Relaxed structures from a DFT study of gaseous Ir(Me-amd)(CO)2; name: dicarbonyl(N,N'-dimethylacetamidinato)iridium

They can include metastable forms and fragments. An ion may have rearranged or come apart. Learned potentials proposed many of the starting structures.

The neutral form of Ir(Me-amd)(CO)2 (6 C, 9 H, 1 Ir, 2 N and 2 O atoms, singlet), relaxed in ωB97X-D3(BJ):
20
pbc="F F F"
Ir 0.085 1.755 -0.006
C 0.396 -0.48 -2.417
N -0.019 -0.006 -1.119
C -0.227 -0.759 -0.046
C -0.168 -2.257 0.013
N -0.474 0.019 1.003
C -0.563 -0.455 2.362
H -0.166 -1.376 -2.729
H 0.202 0.305 -3.161
H 1.475 -0.718 -2.454
H -1.067 -2.653 0.509
H -0.087 -2.702 -0.986
H 0.705 -2.567 0.608
H -1.223 -1.336 2.447
H -0.99 0.338 2.993
H 0.424 -0.724 2.783
C 0.627 3.013 -1.257
O 0.973 3.757 -2.06
C 0.061 3.042 1.33
O 0.037 3.805 2.187

The cation of Ir(Me-amd)(CO)2 (6 C, 9 H, 1 Ir, 2 N and 2 O atoms, charge +1, doublet), relaxed in ωB97X-D3(BJ):
20
pbc="F F F"
Ir 1.565 -0.257 0.656
C 0.077 2.463 -0.403
N 0.203 1.055 -0.083
C -0.738 0.131 -0.314
C -2.102 0.331 -0.875
N -0.211 -1.041 0.08
C -0.925 -2.299 0.045
H 0.958 2.997 -0.028
H 0.013 2.602 -1.495
H -0.825 2.889 0.065
H -2.854 0.167 -0.087
H -2.229 1.344 -1.277
H -2.291 -0.398 -1.676
H -0.296 -3.087 0.475
H -1.173 -2.569 -0.995
H -1.862 -2.227 0.621
C 3.144 0.795 0.885
O 4.075 1.432 0.978
C 2.481 -1.725 1.463
O 2.99 -2.603 1.965

The anion of Ir(Me-amd)(CO)2 (6 C, 9 H, 1 Ir, 2 N and 2 O atoms, charge -1, doublet), relaxed in ωB97X-D3(BJ):
20
pbc="F F F"
Ir 0.347 1.834 -0.341
C 0.253 -1.007 -2.266
N 0.163 -0.235 -1.06
C -0.138 -0.732 0.128
C -0.419 -2.186 0.424
N -0.166 0.214 1.052
C -0.445 -0.045 2.435
H -0.679 -1.56 -2.509
H 0.446 -0.323 -3.106
H 1.083 -1.745 -2.251
H -1.416 -2.302 0.882
H -0.376 -2.806 -0.481
H 0.318 -2.574 1.147
H -1.472 -0.431 2.606
H -0.354 0.896 2.998
H 0.258 -0.77 2.899
C 0.148 2.862 -1.845
O 0.16 3.594 -2.765
C 0.991 3.178 0.725
O 1.297 4.138 1.331
